Relaxed crystal structures

BaNiAs (P-6m2), relaxed in r2SCAN+rVV10:
{"group": "P-6m2", "cell": {"a": 4.113, "c": 4.823}, "sites": [["Ba", "1a", 0, 0, 0], ["Ni", "1d", "1/3", "2/3", 0.5], ["As", "1f", "2/3", "1/3", 0.5]]}

BaNiN (Cmcm), relaxed in r2SCAN+rVV10:
{"group": "Cmcm", "cell": {"a": 5.597, "b": 9.224, "c": 4.739}, "sites": [["Ba", "4c", 0, 0.6855, 0.25], ["Ni", "4a", 0, 0, 0], ["N", "4c", 0, 0.1486, 0.25]]}

SrNiN (Cmcm), relaxed in r2SCAN+rVV10:
{"group": "Cmcm", "cell": {"a": 5.182, "b": 9.027, "c": 4.656}, "sites": [["Sr", "4c", 0, 0.6923, 0.25], ["Ni", "4a", 0, 0, 0], ["N", "4c", 0, 0.1541, 0.25]]}

SrNiN (Pnma), relaxed in r2SCAN+rVV10:
{"group": "Pnma", "cell": {"a": 8.855, "b": 4.646, "c": 5.131}, "sites": [["Sr", "4c", 0.1574, 0.25, 0.4717], ["Ni", "4a", 0, 0, 0], ["N", "4c", 0.4172, 0.25, 0.7321]]}

BaNiN (Pnma), relaxed in r2SCAN+rVV10:
{"group": "Pnma", "cell": {"a": 9.458, "b": 4.741, "c": 5.347}, "sites": [["Ba", "4c", 0.1588, 0.25, 0.4711], ["Ni", "4a", 0, 0, 0], ["N", "4c", 0.4236, 0.25, 0.7188]]}
